Relaxed point defects in HgBeCuAlTe4 (I-4)

Each is one defect in a periodic cell, named by the atoms that it adds and removes. Nearby atoms may have rearranged, and its site needn't be the most stable one. Unless it was free, the lattice is the bulk crystal's, which may come from another functional.

One interstitial H atom (Al6Be6Cu6HHg6Te24, charge +1), relaxed in r2SCAN+rVV10:
49
Lattice="3.037 -9.1109 -5.9322 3.037 9.1109 -5.9322 9.1109 -3.037 5.9322" pbc="T T T"
Cu 6.084 -3.062 -8.856
Al 9.175 -0.103 -8.81
Cu 6.006 3.139 -8.82
Te 4.728 -4.696 -7.413
Te 7.406 -1.417 -7.401
Te 4.73 1.379 -7.432
Be 6.111 -6.051 -5.941
Hg 9.126 -3.06 -5.882
Hg 3.056 -2.998 -5.927
Be 6.074 0.001 -5.925
Be 12.119 0.012 -5.913
Hg 3.033 3.036 -5.894
Be 6.024 6.077 -5.896
Hg 9.1 3.029 -5.827
Te 4.75 -7.59 -4.522
Te 7.449 -4.749 -4.384
Te 4.686 -1.318 -4.399
Te 10.756 -1.326 -4.401
Te 7.442 1.323 -4.383
Te 4.681 4.728 -4.39
Te 13.484 -4.803 -4.333
H 4.479 -6.503 -3.09
Al 6.083 -3.016 -2.962
Cu 9.108 -6.084 -2.945
Al 12.12 -3.029 -2.943
Cu 3.035 0.01 -2.948
Cu 9.107 -0.001 -2.942
Al 6.074 3.038 -2.933
Al 12.143 3.036 -2.929
Cu 9.114 6.042 -2.938
Te 10.405 -10.457 -1.522
Te 7.751 -7.699 -1.48
Te 4.394 -4.389 -1.46
Te 10.433 -4.429 -1.497
Te 1.696 -1.619 -1.479
Te 7.771 -1.649 -1.494
Te 4.379 1.636 -1.484
Te 10.449 1.64 -1.489
Te 7.775 4.411 -1.477
Hg 11.871 5.902 -0.133
Be 9.103 -3.045 0.001
Hg 6.079 -0.015 0.036
Be 9.089 2.999 0.019
Te 10.492 -7.747 1.508
Te 7.738 -4.372 1.54
Te 4.439 -1.745 1.527
Te 10.495 -1.717 1.522
Te 7.711 1.682 1.543
Al 9.129 -0.008 2.971

One interstitial H atom (Al6Be6Cu6HHg6Te24, charge -1), loosely relaxed in r2SCAN+rVV10:
49
Lattice="3.037 -9.1109 -5.9322 3.037 9.1109 -5.9322 9.1109 -3.037 5.9322" pbc="T T T"
Cu 6.209 -2.907 -8.918
Te 4.818 -4.439 -7.411
Te 7.528 -1.332 -7.406
Te 4.783 1.42 -7.432
Be 5.353 -6.645 -6.662
Be 6.136 0.029 -5.939
Hg 3.067 3.077 -5.926
Hg 15.085 -3.049 -5.774
Hg 3.003 -2.94 -5.845
Hg 9.089 -3.078 -5.734
Te 4.681 -7.389 -4.419
Te 7.455 -4.829 -4.407
Te 4.831 -1.377 -4.427
Te 10.788 -1.287 -4.378
Te 7.489 1.387 -4.396
Te 4.732 4.781 -4.435
Te 13.476 -4.767 -4.345
Cu 3.128 -0.095 -3.051
Al 6.124 -9.056 -2.973
Cu 9.203 -6.065 -3.004
Cu 3.063 -6.024 -2.956
Al 6.233 -3.075 -2.962
Al 12.161 -2.994 -2.918
Cu 9.126 0.04 -2.924
Al 6.079 3.077 -2.939
Cu 9.094 6.089 -2.926
Te 4.416 1.585 -1.577
H 1.345 1.804 -1.55
Te 10.425 -10.487 -1.455
Te 7.804 -7.657 -1.506
Te 4.414 -4.368 -1.527
Te 10.446 -4.384 -1.493
Te 1.693 -1.573 -1.485
Te 7.769 -1.574 -1.455
Te 10.465 1.695 -1.483
Te 7.761 4.445 -1.449
Be 9.104 -9.072 0.003
Hg 6.089 -6.024 0.015
Be 3.06 -2.986 -0.034
Be 9.117 -2.985 -0.009
Be 9.06 2.994 0.057
Hg 6.124 0.128 0.152
Te 10.493 -7.737 1.544
Te 7.74 -4.319 1.539
Te 4.437 -1.675 1.519
Te 10.601 -1.741 1.458
Te 7.884 1.59 1.661
Al 9.124 -6.018 3.004
Al 9.458 -0.213 3.297

One interstitial H atom (Al12Be12Cu12HHg12Te48, atomic moments summing to 0.6 μB), relaxed in r2SCAN+rVV10:
97
Lattice="-9.1109 -9.1109 -5.9322 9.1109 -9.1109 -5.9322 6.0739 -6.0739 11.8645" pbc="T T T"
Te 1.688 -16.577 -10.53
Cu 0.299 -15.461 -8.658
H 1.282 -16.331 -7.781
Te 1.389 -13.442 -7.401
Hg 3.03 -21.246 -5.947
Hg 3.038 -15.193 -5.903
Be 6.079 -12.155 -5.921
Be -6.059 -12.136 -5.92
Be -0.002 -12.106 -5.91
Hg -3.063 -9.118 -5.908
Hg 3.033 -9.122 -5.933
Te 4.688 -19.555 -4.421
Te 1.382 -16.901 -4.405
Te -1.369 -13.476 -4.41
Te 4.702 -13.485 -4.397
Te -4.699 -10.807 -4.385
Te 1.392 -10.809 -4.388
Te 7.459 -10.819 -4.408
Te -1.382 -7.41 -4.416
Te 4.684 -7.407 -4.414
Al 0.002 -15.195 -2.954
Cu 9.113 -12.152 -2.958
Cu -3.029 -12.14 -2.961
Al -6.114 -9.06 -2.962
Al 6.025 -9.14 -2.966
Cu -3.024 -6.068 -2.968
Cu 3.038 -6.075 -2.952
Cu 3.043 -18.222 -2.948
Al 6.081 -15.193 -2.95
Cu 3.03 -12.176 -2.95
Al 0.003 -9.099 -2.944
Te 1.741 -19.88 -1.473
Te 4.396 -16.596 -1.485
Te -4.359 -13.793 -1.506
Te 1.707 -13.826 -1.495
Te 7.786 -13.8 -1.512
Te -1.699 -10.492 -1.499
Te 4.351 -10.525 -1.492
Te 10.43 -10.485 -1.511
Te -4.375 -7.707 -1.519
Te 1.711 -7.72 -1.495
Te -1.699 -4.417 -1.51
Te 4.374 -4.413 -1.511
Te 7.678 -7.785 -1.447
Be -3.033 -15.181 0.008
Be 3.053 -15.207 0.008
Be 9.115 -15.176 0
Hg 0.01 -12.151 0
Hg 6.094 -12.15 0.011
Be -3.045 -9.104 -0.003
Be 3.042 -9.108 0.009
Be 9.096 -9.131 0.024
Hg 0.001 -6.063 0.009
Hg 6.032 -6.036 0.049
Be 3.092 -21.258 0.055
Hg 6.063 -18.279 0.054
Te 1.692 -16.561 1.521
Te 7.732 -16.51 1.503
Te -1.633 -13.863 1.519
Te 4.442 -13.864 1.51
Te 10.505 -13.846 1.512
Te 1.663 -10.444 1.516
Te -1.652 -7.773 1.507
Te 4.422 -7.786 1.541
Te 1.66 -4.362 1.518
Te 4.539 -20.037 1.644
Te 7.739 -10.462 1.553
Al 3.093 -18.263 2.98
Al 9.141 -18.184 2.956
Cu 0.038 -15.202 2.952
Cu 6.091 -15.189 2.975
Cu 12.153 -15.181 2.959
Al 9.142 -12.156 3.002
Al -3.02 -12.144 2.959
Al 3.066 -12.149 2.953
Cu 0.017 -9.09 2.954
Cu 6.077 -9.122 2.988
Al 3.042 -6.065 2.981
Te -1.308 -16.851 4.401
Te 4.741 -16.818 4.436
Te 10.841 -16.824 4.43
Te 1.362 -13.526 4.393
Te 7.415 -13.536 4.429
Te 13.475 -13.513 4.403
Te 4.746 -10.77 4.434
Te -1.322 -10.737 4.397
Te 1.339 -7.453 4.428
Te 7.405 -7.458 4.432
Be 6.082 -12.156 5.94
Be 0.04 -12.118 5.865
Hg 3.04 -9.114 5.938
Hg 9.112 -9.113 5.927
Te 1.385 -10.817 7.446
Te 7.465 -10.821 7.447
Te 4.694 -7.409 7.448
Al 6.082 -9.117 8.896
Hg 6.017 -6.14 11.776
